Relaxed surfaces of Hf2GaSb3 (P-4m2)

Miller indices refer to the conventional cell with roughly a = 3.9 Å, c = 8.7 Å. A slab's termination, or an adsorbate's site, needn't be the most stable one. Unless it was free, the lattice is the bulk crystal's, which may come from another functional.

A (001) slab (1 Ga, 2 Hf and 3 Sb atoms), relaxed in r2SCAN:
6
Lattice="3.9084 0 0 0 3.9084 0 0 0 21.6868" pbc="T T F"
Sb 0 1.954 7.642
Hf 1.954 0 8.602
Ga 0 0 10.843
Sb 1.954 1.954 10.843
Hf 0 1.954 13.085
Sb 1.954 0 14.045

A (001) slab with O added as an adsorbate (4 Ga, 8 Hf, 1 O and 12 Sb atoms), relaxed in r2SCAN with the first 16 atoms held:
25
Lattice="7.8167 0 0 0 7.8167 0 0 0 21.6868" pbc="T T F"
Sb 0 1.954 6.392
Sb 3.908 1.954 6.392
Sb 0 5.863 6.392
Sb 3.908 5.863 6.392
Hf 1.954 0 7.352
Hf 5.863 0 7.352
Hf 1.954 3.908 7.352
Hf 5.863 3.908 7.352
Ga 0 0 9.593
Ga 3.908 0 9.593
Sb 1.954 1.954 9.593
Sb 5.863 1.954 9.593
Ga 0 3.908 9.593
Ga 3.908 3.908 9.593
Sb 1.954 5.863 9.593
Sb 5.863 5.863 9.593
Hf 3.843 2.025 11.839
Hf 3.843 5.792 11.839
Hf 0.049 1.677 11.894
Hf 0.049 6.14 11.894
Sb 6.001 3.908 12.542
O 7.078 0 12.701
Sb 1.871 3.908 12.832
Sb 2.117 0 13.204
Sb 4.926 0 13.624

A (001) slab (4 Ga, 8 Hf and 12 Sb atoms), relaxed in r2SCAN with the first 16 atoms held:
24
Lattice="7.8167 0 0 0 7.8167 0 0 0 21.6868" pbc="T T F"
Sb 0 1.954 6.392
Sb 3.908 1.954 6.392
Sb 0 5.863 6.392
Sb 3.908 5.863 6.392
Hf 1.954 0 7.352
Hf 5.863 0 7.352
Hf 1.954 3.908 7.352
Hf 5.863 3.908 7.352
Ga 0 0 9.593
Ga 3.908 0 9.593
Sb 1.954 1.954 9.593
Sb 5.863 1.954 9.593
Ga 0 3.908 9.593
Ga 3.908 3.908 9.593
Sb 1.954 5.863 9.593
Sb 5.863 5.863 9.593
Hf 0 1.956 11.842
Hf 3.907 1.955 11.842
Hf 0 5.861 11.842
Hf 3.907 5.862 11.842
Sb 1.953 0 12.808
Sb 5.863 0 12.801
Sb 1.955 3.908 12.81
Sb 5.861 3.908 12.81

A (001) slab (4 Ga, 8 Hf and 12 Sb atoms), relaxed in HSE06+D4 with the first 16 atoms held:
24
Lattice="7.8167 0 0 0 7.8167 0 0 0 21.6868" pbc="T T F"
Sb 0 1.954 6.392
Sb 3.908 1.954 6.392
Sb 0 5.863 6.392
Sb 3.908 5.863 6.392
Hf 1.954 0 7.352
Hf 5.863 0 7.352
Hf 1.954 3.908 7.352
Hf 5.863 3.908 7.352
Ga 0 0 9.593
Ga 3.908 0 9.593
Sb 1.954 1.954 9.593
Sb 5.863 1.954 9.593
Ga 0 3.908 9.593
Ga 3.908 3.908 9.593
Sb 1.954 5.863 9.593
Sb 5.863 5.863 9.593
Hf 0 1.954 11.817
Hf 3.908 1.954 11.817
Hf 0 5.863 11.817
Hf 3.908 5.863 11.817
Sb 1.954 0 12.712
Sb 5.863 0 12.712
Sb 1.954 3.908 12.712
Sb 5.863 3.908 12.712

A (001) slab with O added as an adsorbate (4 Ga, 8 Hf, 1 O and 12 Sb atoms), relaxed in HSE06+D4 with the first 16 atoms held:
25
Lattice="7.8167 0 0 0 7.8167 0 0 0 21.6868" pbc="T T F"
Sb 0 1.954 6.392
Sb 3.908 1.954 6.392
Sb 0 5.863 6.392
Sb 3.908 5.863 6.392
Hf 1.954 0 7.352
Hf 5.863 0 7.352
Hf 1.954 3.908 7.352
Hf 5.863 3.908 7.352
Ga 0 0 9.593
Ga 3.908 0 9.593
Sb 1.954 1.954 9.593
Sb 5.863 1.954 9.593
Ga 0 3.908 9.593
Ga 3.908 3.908 9.593
Sb 1.954 5.863 9.593
Sb 5.863 5.863 9.593
Hf 3.865 1.992 11.801
Hf 3.865 5.825 11.801
Hf 0.04 1.66 11.886
Hf 0.04 6.157 11.886
Sb 5.995 3.908 12.458
Sb 1.853 3.908 12.627
O 7.094 0 12.741
Sb 2.139 0 13.126
Sb 4.981 0 13.553
